Relaxed structures from a DFT study of CCHCHCC adsorbed on Ru(10-15)

They can include metastable forms and reference structures, such as a clean host or a free molecule. Learned potentials proposed many of the starting structures, and made any amorphous part.

A slab (C5H2Ru80), relaxed in rev-vdW-DF2 with the first 40 atoms held:
87
Lattice="12.5651 0 0 -1.1695 10.7792 0 0 0 25" pbc="T T F"
Ru 6.883 0.747 6
Ru 6.591 3.442 6
Ru 6.299 6.136 6
Ru 6.006 8.831 6
Ru 0.308 0.034 6.134
Ru 0.016 2.728 6.134
Ru -0.276 5.423 6.134
Ru -0.569 8.118 6.134
Ru 4.544 1.856 6.803
Ru 4.252 4.551 6.803
Ru 3.96 7.246 6.803
Ru 3.667 9.941 6.803
Ru 10.535 1.143 6.937
Ru 10.242 3.838 6.937
Ru 9.95 6.533 6.937
Ru 9.657 9.227 6.937
Ru 2.498 0.271 7.607
Ru 2.205 2.966 7.607
Ru 1.913 5.661 7.607
Ru 1.621 8.355 7.607
Ru 8.196 2.252 7.741
Ru 7.903 4.947 7.741
Ru 7.611 7.642 7.741
Ru 7.318 10.337 7.741
Ru 0.159 1.381 8.411
Ru -0.134 4.075 8.411
Ru -0.426 6.77 8.411
Ru -0.718 9.465 8.411
Ru 6.149 0.667 8.544
Ru 5.857 3.362 8.544
Ru 5.564 6.057 8.544
Ru 5.272 8.752 8.544
Ru 10.385 2.49 9.214
Ru 10.092 5.185 9.214
Ru 9.8 7.88 9.214
Ru 9.508 10.574 9.214
Ru 3.81 1.777 9.348
Ru 3.518 4.471 9.348
Ru 3.225 7.166 9.348
Ru 2.933 9.861 9.348
Ru 8.346 0.911 10.02
Ru 8.022 3.6 9.979
Ru 7.751 6.298 10.012
Ru 7.474 8.991 10.008
Ru 1.772 0.182 10.114
Ru 1.476 2.895 10.135
Ru 1.183 5.575 10.128
Ru 0.894 8.287 10.111
Ru 6.009 2.021 10.803
Ru 5.712 4.702 10.805
Ru 5.412 7.416 10.797
Ru 5.127 10.092 10.797
Ru 11.984 1.311 10.943
Ru 11.696 3.992 10.936
Ru 11.388 6.691 10.911
Ru 11.087 9.373 10.945
Ru 3.936 0.418 11.644
Ru 3.625 3.127 11.644
Ru 3.055 8.516 11.638
Ru 9.646 2.368 11.738
Ru 9.339 5.155 11.723
Ru 3.337 5.809 11.654
Ru 9.046 7.791 11.734
Ru 8.751 10.498 11.737
Ru 1.631 1.479 12.319
Ru 1.036 6.981 12.31
Ru 0.681 9.61 12.33
Ru 1.357 4.239 12.432
Ru 7.534 0.789 12.48
Ru 6.936 6.24 12.476
Ru 6.685 8.905 12.472
Ru 7.259 3.516 12.61
Ru 11.314 8.003 13.095
Ru 11.025 10.717 13.089
Ru 5.319 1.942 13.233
Ru 11.87 2.539 13.176
C 9.167 3.755 13.242
Ru 5.013 4.638 13.239
Ru 11.531 5.377 13.162
Ru 4.726 7.333 13.233
Ru 4.441 10.024 13.233
C 10.313 3.894 14.056
C 0.278 4.187 14.12
C 10.94 3.133 15.102
C -0.199 3.321 15.165
H 10.405 2.422 15.738
H 0.442 2.788 15.869

A slab (C5H2Ru80), relaxed in rev-vdW-DF2 with the first 40 atoms held:
87
Lattice="12.5651 0 0 -1.1695 10.7792 0 0 0 25" pbc="T T F"
Ru 6.883 0.747 6
Ru 6.591 3.442 6
Ru 6.299 6.136 6
Ru 6.006 8.831 6
Ru 0.308 0.034 6.134
Ru 0.016 2.728 6.134
Ru -0.276 5.423 6.134
Ru -0.569 8.118 6.134
Ru 4.544 1.856 6.803
Ru 4.252 4.551 6.803
Ru 3.96 7.246 6.803
Ru 3.667 9.941 6.803
Ru 10.535 1.143 6.937
Ru 10.242 3.838 6.937
Ru 9.95 6.533 6.937
Ru 9.657 9.227 6.937
Ru 2.498 0.271 7.607
Ru 2.205 2.966 7.607
Ru 1.913 5.661 7.607
Ru 1.621 8.355 7.607
Ru 8.196 2.252 7.741
Ru 7.903 4.947 7.741
Ru 7.611 7.642 7.741
Ru 7.318 10.337 7.741
Ru 0.159 1.381 8.411
Ru -0.134 4.075 8.411
Ru -0.426 6.77 8.411
Ru -0.718 9.465 8.411
Ru 6.149 0.667 8.544
Ru 5.857 3.362 8.544
Ru 5.564 6.057 8.544
Ru 5.272 8.752 8.544
Ru 10.385 2.49 9.214
Ru 10.092 5.185 9.214
Ru 9.8 7.88 9.214
Ru 9.508 10.574 9.214
Ru 3.81 1.777 9.348
Ru 3.518 4.471 9.348
Ru 3.225 7.166 9.348
Ru 2.933 9.861 9.348
Ru 8.317 0.901 10.001
Ru 8.046 3.602 10.005
Ru 7.749 6.288 10
Ru 7.453 8.99 10.018
Ru 1.775 0.19 10.126
Ru 1.474 2.887 10.12
Ru 1.184 5.573 10.11
Ru 0.895 8.268 10.121
Ru 5.983 2.039 10.78
Ru 5.706 4.716 10.804
Ru 5.415 7.408 10.808
Ru 5.132 10.1 10.809
Ru 11.997 1.291 10.93
Ru 11.397 6.693 10.947
Ru 11.117 9.391 10.931
Ru 11.684 3.984 10.957
Ru 3.923 0.432 11.648
Ru 3.347 5.827 11.648
Ru 3.052 8.508 11.639
Ru 9.645 2.426 11.725
Ru 3.625 3.11 11.652
Ru 9.332 5.1 11.735
Ru 9.076 7.77 11.715
Ru 8.789 10.491 11.775
Ru 1.593 1.542 12.337
Ru 1.308 4.248 12.332
Ru 1.042 6.891 12.325
Ru 0.72 9.608 12.337
Ru 7.499 0.849 12.537
Ru 7.246 3.548 12.473
Ru 6.948 6.194 12.479
Ru 6.703 8.896 12.661
Ru 11.856 2.605 13.112
Ru 11.631 5.359 13.086
Ru 11.296 8.05 13.095
Ru 10.973 10.715 13.131
Ru 5.302 1.944 13.235
Ru 5.008 4.638 13.23
Ru 4.717 7.321 13.248
Ru 4.371 10.024 13.235
C 9.491 9.037 13.326
C 10.337 1.199 13.408
C 9.128 0.545 13.7
C 8.381 8.964 14.274
C 7.592 10.126 14.466
H 8.323 8.135 14.989
H 6.923 10.216 15.326

A slab (C5H2Ru80), relaxed in rev-vdW-DF2 with the first 40 atoms held:
87
Lattice="12.5651 0 0 -1.1695 10.7792 0 0 0 25" pbc="T T F"
Ru 6.883 0.747 6
Ru 6.591 3.442 6
Ru 6.299 6.136 6
Ru 6.006 8.831 6
Ru 0.308 0.034 6.134
Ru 0.016 2.728 6.134
Ru -0.276 5.423 6.134
Ru -0.569 8.118 6.134
Ru 4.544 1.856 6.803
Ru 4.252 4.551 6.803
Ru 3.96 7.246 6.803
Ru 3.667 9.941 6.803
Ru 10.535 1.143 6.937
Ru 10.242 3.838 6.937
Ru 9.95 6.533 6.937
Ru 9.657 9.227 6.937
Ru 2.498 0.271 7.607
Ru 2.205 2.966 7.607
Ru 1.913 5.661 7.607
Ru 1.621 8.355 7.607
Ru 8.196 2.252 7.741
Ru 7.903 4.947 7.741
Ru 7.611 7.642 7.741
Ru 7.318 10.337 7.741
Ru 0.159 1.381 8.411
Ru -0.134 4.075 8.411
Ru -0.426 6.77 8.411
Ru -0.718 9.465 8.411
Ru 6.149 0.667 8.544
Ru 5.857 3.362 8.544
Ru 5.564 6.057 8.544
Ru 5.272 8.752 8.544
Ru 10.385 2.49 9.214
Ru 10.092 5.185 9.214
Ru 9.8 7.88 9.214
Ru 9.508 10.574 9.214
Ru 3.81 1.777 9.348
Ru 3.518 4.471 9.348
Ru 3.225 7.166 9.348
Ru 2.933 9.861 9.348
Ru 8.337 0.908 10.006
Ru 8.036 3.599 9.984
Ru 7.754 6.291 10.006
Ru 7.475 8.991 10.008
Ru 1.761 0.188 10.11
Ru 1.481 2.885 10.124
Ru 1.181 5.583 10.119
Ru 0.889 8.28 10.114
Ru 5.991 2.012 10.787
Ru 5.696 4.711 10.788
Ru 5.411 7.41 10.796
Ru 5.119 10.094 10.798
Ru 11.979 1.308 10.944
Ru 11.7 3.995 10.916
Ru 11.394 6.684 10.945
Ru 11.088 9.382 10.941
Ru 3.91 0.41 11.625
Ru 3.636 3.127 11.64
Ru 3.32 5.818 11.63
Ru 9.653 2.405 11.722
Ru 9.362 5.112 11.722
Ru 9.037 7.791 11.739
Ru 3.056 8.513 11.65
Ru 8.745 10.498 11.738
Ru 1.61 1.517 12.324
Ru 1.28 4.229 12.333
Ru 1.011 6.949 12.329
Ru 0.688 9.614 12.332
Ru 7.549 0.774 12.463
Ru 6.954 6.256 12.463
Ru 6.677 8.904 12.467
Ru 7.309 3.52 12.631
Ru 11.854 2.672 13.107
Ru 11.572 5.319 13.103
Ru 11.317 8.038 13.084
Ru 11.028 10.751 13.082
Ru 4.729 7.321 13.226
Ru 4.44 10.035 13.23
Ru 5.342 1.946 13.269
Ru 5.055 4.639 13.274
C 10.045 3.817 13.365
C 8.815 3.679 14.022
C 6.246 3.399 14.387
C 8.395 3.63 15.381
C 7.032 3.483 15.574
H 9.11 3.706 16.206
H 6.58 3.433 16.569

A slab (C5H2Ru80), relaxed in rev-vdW-DF2 with the first 40 atoms held:
87
Lattice="12.5651 0 0 -1.1695 10.7792 0 0 0 25" pbc="T T F"
Ru 6.883 0.747 6
Ru 6.591 3.442 6
Ru 6.299 6.136 6
Ru 6.006 8.831 6
Ru 0.308 0.034 6.134
Ru 0.016 2.728 6.134
Ru -0.276 5.423 6.134
Ru -0.569 8.118 6.134
Ru 4.544 1.856 6.803
Ru 4.252 4.551 6.803
Ru 3.96 7.246 6.803
Ru 3.667 9.941 6.803
Ru 10.535 1.143 6.937
Ru 10.242 3.838 6.937
Ru 9.95 6.533 6.937
Ru 9.657 9.227 6.937
Ru 2.498 0.271 7.607
Ru 2.205 2.966 7.607
Ru 1.913 5.661 7.607
Ru 1.621 8.355 7.607
Ru 8.196 2.252 7.741
Ru 7.903 4.947 7.741
Ru 7.611 7.642 7.741
Ru 7.318 10.337 7.741
Ru 0.159 1.381 8.411
Ru -0.134 4.075 8.411
Ru -0.426 6.77 8.411
Ru -0.718 9.465 8.411
Ru 6.149 0.667 8.544
Ru 5.857 3.362 8.544
Ru 5.564 6.057 8.544
Ru 5.272 8.752 8.544
Ru 10.385 2.49 9.214
Ru 10.092 5.185 9.214
Ru 9.8 7.88 9.214
Ru 9.508 10.574 9.214
Ru 3.81 1.777 9.348
Ru 3.518 4.471 9.348
Ru 3.225 7.166 9.348
Ru 2.933 9.861 9.348
Ru 8.333 0.906 10.019
Ru 8.063 3.597 9.996
Ru 7.757 6.299 10.008
Ru 7.463 8.993 9.983
Ru 1.748 0.179 10.137
Ru 1.476 2.881 10.128
Ru 1.189 5.575 10.124
Ru 0.882 8.272 10.123
Ru 5.996 2.032 10.808
Ru 5.717 4.704 10.795
Ru 5.418 7.412 10.798
Ru 5.114 10.09 10.811
Ru 11.977 1.322 10.918
Ru 11.675 4.004 10.924
Ru 11.389 6.683 10.903
Ru 11.091 9.369 10.924
Ru 3.943 0.431 11.591
Ru 3.614 3.131 11.644
Ru 3.343 5.822 11.65
Ru 3.029 8.502 11.643
Ru 9.332 5.109 11.744
Ru 8.708 10.487 11.749
Ru 9.618 2.403 11.755
Ru 9.033 7.794 11.752
Ru 1.269 4.244 12.334
Ru 1.008 6.89 12.326
Ru 1.539 1.555 12.446
Ru 7.54 0.826 12.489
Ru 7.329 3.557 12.459
Ru 6.958 6.212 12.475
Ru 6.741 8.878 12.465
Ru 0.716 9.62 12.491
Ru 11.971 0.025 13.101
Ru 11.823 2.709 13.077
Ru 11.589 5.377 13.078
Ru 11.206 7.958 13.146
Ru 5.035 4.606 13.22
Ru 4.733 7.372 13.228
Ru 5.288 1.992 13.269
Ru 4.406 9.997 13.268
C 4.04 0.473 13.694
C 2.656 0.264 13.86
C -0.54 9.463 14.103
C 1.677 0.729 14.784
C -0.601 10.595 14.979
H 1.891 1.539 15.489
H 11.337 10.642 15.874

A slab (C5H2Ru80), relaxed in rev-vdW-DF2 with the first 40 atoms held:
87
Lattice="12.5651 0 0 -1.1695 10.7792 0 0 0 25" pbc="T T F"
Ru 6.883 0.747 6
Ru 6.591 3.442 6
Ru 6.299 6.136 6
Ru 6.006 8.831 6
Ru 0.308 0.034 6.134
Ru 0.016 2.728 6.134
Ru -0.276 5.423 6.134
Ru -0.569 8.118 6.134
Ru 4.544 1.856 6.803
Ru 4.252 4.551 6.803
Ru 3.96 7.246 6.803
Ru 3.667 9.941 6.803
Ru 10.535 1.143 6.937
Ru 10.242 3.838 6.937
Ru 9.95 6.533 6.937
Ru 9.657 9.227 6.937
Ru 2.498 0.271 7.607
Ru 2.205 2.966 7.607
Ru 1.913 5.661 7.607
Ru 1.621 8.355 7.607
Ru 8.196 2.252 7.741
Ru 7.903 4.947 7.741
Ru 7.611 7.642 7.741
Ru 7.318 10.337 7.741
Ru 0.159 1.381 8.411
Ru -0.134 4.075 8.411
Ru -0.426 6.77 8.411
Ru -0.718 9.465 8.411
Ru 6.149 0.667 8.544
Ru 5.857 3.362 8.544
Ru 5.564 6.057 8.544
Ru 5.272 8.752 8.544
Ru 10.385 2.49 9.214
Ru 10.092 5.185 9.214
Ru 9.8 7.88 9.214
Ru 9.508 10.574 9.214
Ru 3.81 1.777 9.348
Ru 3.518 4.471 9.348
Ru 3.225 7.166 9.348
Ru 2.933 9.861 9.348
Ru 8.319 0.909 9.995
Ru 8.036 3.614 10.001
Ru 7.756 6.297 10.011
Ru 7.446 8.993 10.007
Ru 1.764 0.191 10.121
Ru 1.472 2.888 10.121
Ru 1.182 5.578 10.121
Ru 0.894 8.271 10.115
Ru 6 2.014 10.804
Ru 5.692 4.713 10.803
Ru 5.423 7.408 10.805
Ru 5.137 10.101 10.813
Ru 11.979 1.295 10.946
Ru 11.12 9.375 10.94
Ru 11.685 3.976 10.962
Ru 11.381 6.686 10.961
Ru 3.926 0.431 11.644
Ru 3.636 3.123 11.641
Ru 3.344 5.814 11.642
Ru 3.061 8.507 11.638
Ru 9.631 2.492 11.701
Ru 9.33 5.108 11.738
Ru 9.068 7.763 11.746
Ru 8.77 10.498 11.74
Ru 1.576 1.535 12.344
Ru 1.302 4.245 12.338
Ru 0.989 6.919 12.338
Ru 0.743 9.593 12.332
Ru 7.228 3.554 12.478
Ru 6.95 6.177 12.484
Ru 7.526 0.847 12.605
Ru 6.669 8.884 12.608
Ru 11.62 5.342 13.104
Ru 11.338 8.028 13.126
Ru 11.108 10.737 13.136
C 9.42 1.171 13.198
Ru 5.3 1.947 13.238
Ru 11.844 2.597 13.172
Ru 5.002 4.638 13.238
Ru 4.726 7.33 13.238
C 8.636 9.085 13.224
Ru 4.432 10.03 13.237
C 10.567 1.083 14.011
C 9.427 9.361 14.406
C 9.783 10.709 14.815
H 9.563 8.562 15.151
H 11.439 0.067 15.784
